Relaxed structures: Si/Ge0.9375Sn0.0625 on Si0.84Ge0.16(110)

Each layer is strained to the substrate's lattice, and an alloy is one quasirandom cell.

Bulk Si, strained in its (110) plane (Si), relaxed in r2SCAN+rVV10:
{"group": "Imma", "cell": {"a": 3.829, "b": 3.866, "c": 5.467}, "sites": [["Si", "4e", 0, 0.25, 0.1244]]}

Bulk Ge0.9375Sn0.0625, strained in its (110) plane (30 Ge and 2 Sn atoms), relaxed in r2SCAN+rVV10:
32
Lattice="7.7315 0 0 0 10.934 0 0 0 8.2741" pbc="T T T"
Ge 0.006 0.03 1.036
Ge 3.861 0.054 1.05
Ge 5.778 4.051 1.049
Ge 3.843 5.471 1.032
Ge 1.948 9.561 1.045
Ge 1.949 4.035 1.05
Ge 0.016 5.393 1.127
Ge 5.784 9.573 1.056
Ge 5.796 8.151 3.006
Ge 0.014 1.363 3.091
Ge 3.853 1.352 3.094
Ge 5.781 2.738 3.102
Ge 1.951 2.758 3.093
Ge 0.021 6.789 3.08
Ge 3.849 6.779 3.084
Ge 1.941 8.232 3.101
Ge 7.728 5.426 5.07
Ge 0.081 0.103 5.171
Ge 3.795 0.128 5.165
Ge 1.948 4.057 5.154
Ge 5.781 4.05 5.153
Ge 3.867 5.499 5.172
Sn 5.79 9.532 5.162
Ge 1.953 9.575 5.154
Ge 1.931 2.785 7.25
Ge 5.802 2.763 7.239
Ge 2.009 8.314 7.233
Ge 0.015 1.36 7.252
Ge 3.853 1.369 7.255
Sn 0.017 6.765 7.252
Ge 3.838 6.791 7.257
Ge 5.71 8.229 7.349

A superlattice of the two layers (60 Ge, 64 Si and 4 Sn atoms), relaxed in r2SCAN:
128
Lattice="7.7315 0 0 0 10.934 0 0 0 31.8647" pbc="T T T"
Si 3.862 0.026 0.991
Si 1.947 4.083 1.026
Si 5.779 4.087 0.984
Si 3.853 5.444 0.985
Si 1.948 9.609 0.974
Si 5.781 9.614 1.026
Si 0.001 10.927 0.958
Si 0.005 5.362 1.108
Si 3.867 1.361 2.916
Si 7.727 1.363 2.877
Si 1.939 2.698 2.911
Si 5.788 2.712 2.89
Si 3.866 6.843 2.878
Si 7.728 6.843 2.917
Si 1.933 8.194 2.867
Si 5.796 8.2 2.903
Si 1.929 4.103 4.803
Si 5.8 4.104 4.795
Si -0.001 5.467 4.823
Si 3.864 5.461 4.793
Si 1.929 9.558 4.794
Si 5.801 9.558 4.819
Si 3.866 10.908 4.813
Si 7.729 10.921 4.794
Si 0 1.364 6.709
Si 3.864 1.363 6.715
Si 1.933 2.725 6.714
Si 5.797 2.725 6.71
Si 0 6.829 6.735
Si 3.864 6.829 6.713
Si 1.931 8.189 6.714
Si 5.799 8.185 6.726
Si 1.933 4.094 8.63
Si 5.797 4.094 8.63
Si 0.001 5.452 8.638
Si 3.864 5.455 8.628
Si 1.933 9.565 8.629
Si 5.798 9.565 8.63
Si -0.001 10.926 8.628
Si 3.865 10.926 8.631
Si 0 1.365 10.545
Si 3.865 1.364 10.545
Si 1.934 2.722 10.543
Si 5.798 2.722 10.546
Si 0.001 6.829 10.544
Si 3.865 6.829 10.544
Si 1.933 8.19 10.545
Si 5.799 8.187 10.536
Si 0.001 5.449 12.449
Si 5.799 9.569 12.437
Si 1.934 4.097 12.454
Si 5.798 4.098 12.461
Si 3.866 5.453 12.459
Si 1.933 9.57 12.458
Si 3.868 10.919 12.454
Si 7.73 10.92 12.458
Si 1.934 2.695 14.343
Si -0.001 6.849 14.332
Si 5.8 8.185 14.327
Si 3.87 1.369 14.355
Si 7.729 1.368 14.364
Si 5.799 2.711 14.365
Si 3.868 6.849 14.355
Si 1.932 8.182 14.358
Ge 3.864 0.016 16.328
Ge 1.932 4.062 16.294
Ge 5.802 4.07 16.337
Ge 0.011 5.493 16.287
Ge 3.857 5.489 16.322
Ge 1.93 9.522 16.344
Ge 5.803 9.526 16.297
Ge 0.003 0.031 16.354
Ge 0.025 6.781 18.337
Ge 5.798 8.146 18.284
Ge 0.018 1.372 18.4
Ge 3.85 1.363 18.354
Ge 1.944 2.792 18.36
Ge 5.79 2.756 18.393
Ge 3.846 6.774 18.39
Ge 1.939 8.234 18.416
Ge 7.729 5.422 20.338
Ge 3.797 0.154 20.445
Ge 1.952 4.056 20.447
Sn 5.786 9.542 20.439
Ge 0.08 0.113 20.477
Ge 5.78 4.049 20.456
Ge 3.869 5.502 20.478
Ge 1.959 9.59 20.457
Ge 5.804 2.772 22.547
Sn 0.018 6.77 22.526
Ge 2.009 8.325 22.533
Ge 0.014 1.366 22.56
Ge 3.854 1.377 22.552
Ge 1.93 2.791 22.551
Ge 3.839 6.801 22.559
Ge 5.713 8.241 22.637
Ge 0.006 0.036 24.618
Ge 3.861 0.06 24.623
Ge 1.95 4.042 24.631
Ge 5.781 4.065 24.628
Ge 3.843 5.483 24.612
Ge 1.948 9.566 24.623
Ge 5.785 9.576 24.631
Ge 0.02 5.409 24.693
Ge 5.796 8.164 26.595
Ge 0.012 1.369 26.674
Ge 3.856 1.355 26.675
Ge 5.781 2.75 26.681
Ge 1.952 2.764 26.68
Ge 0.021 6.797 26.659
Ge 3.849 6.788 26.667
Ge 1.941 8.242 26.682
Ge 1.948 4.062 28.746
Ge 5.781 4.056 28.737
Ge 7.728 5.44 28.66
Ge 1.954 9.58 28.737
Ge 0.079 0.112 28.758
Ge 3.799 0.137 28.756
Ge 3.867 5.51 28.757
Sn 5.79 9.528 28.771
Ge 0.018 1.361 30.846
Ge 5.802 2.781 30.831
Ge 2.011 8.331 30.827
Ge 3.849 1.37 30.857
Ge 1.929 2.817 30.864
Sn 0.022 6.757 30.866
Ge 3.834 6.778 30.859
Ge 5.709 8.234 30.978
